Relaxed crystal structures

CaLu2O4 (Pnma), relaxed in r2SCAN0:
{"group": "Pnma", "cell": {"a": 9.679, "b": 3.281, "c": 11.529}, "sites": [["Ca", "4c", 0.2451, 0.25, 0.1487], ["Lu", "4c", 0.0769, 0.25, 0.8894], ["Lu", "4c", 0.078, 0.25, 0.3871], ["O", "4c", 0.0783, 0.25, 0.5799], ["O", "4c", 0.2867, 0.25, 0.8186], ["O", "4c", 0.3689, 0.25, 0.5212], ["O", "4c", 0.4915, 0.25, 0.2861]]}

Ca2HfO4 (Pbam), relaxed in r2SCAN0:
{"group": "Pbam", "cell": {"a": 5.69, "b": 9.821, "c": 3.254}, "sites": [["Ca", "4g", 0.0661, 0.3193, 0], ["Hf", "2b", 0, 0, 0.5], ["O", "4g", 0.2271, 0.0445, 0], ["O", "4h", 0.1383, 0.8069, 0.5]]}

ZnIn2O4 (Fd-3m), relaxed in r2SCAN0:
{"group": "Fd-3m", "origin": 2, "cell": {"a": 8.865}, "sites": [["Zn", "8a", 0.125, 0.125, 0.125], ["In", "16d", 0.5, 0.5, 0.5], ["O", "32e", 0.2565, 0.2565, 0.2565]]}

TiSn2O4 (P42/mbc), relaxed in r2SCAN0:
{"group": "P4_2/mbc", "cell": {"a": 8.495, "c": 5.873}, "sites": [["Ti", "4d", 0, 0.5, 0.25], ["Sn", "8h", 0.1477, 0.1641, 0], ["O", "8g", 0.3369, 0.8369, 0.25], ["O", "8h", 0.0981, 0.6179, 0]]}

SnO (P4/nmm), relaxed in r2SCAN0:
{"group": "P4/nmm", "origin": 2, "cell": {"a": 3.771, "c": 4.982}, "sites": [["Sn", "2c", 0.25, 0.25, 0.2287], ["O", "2a", 0.75, 0.25, 0]]}
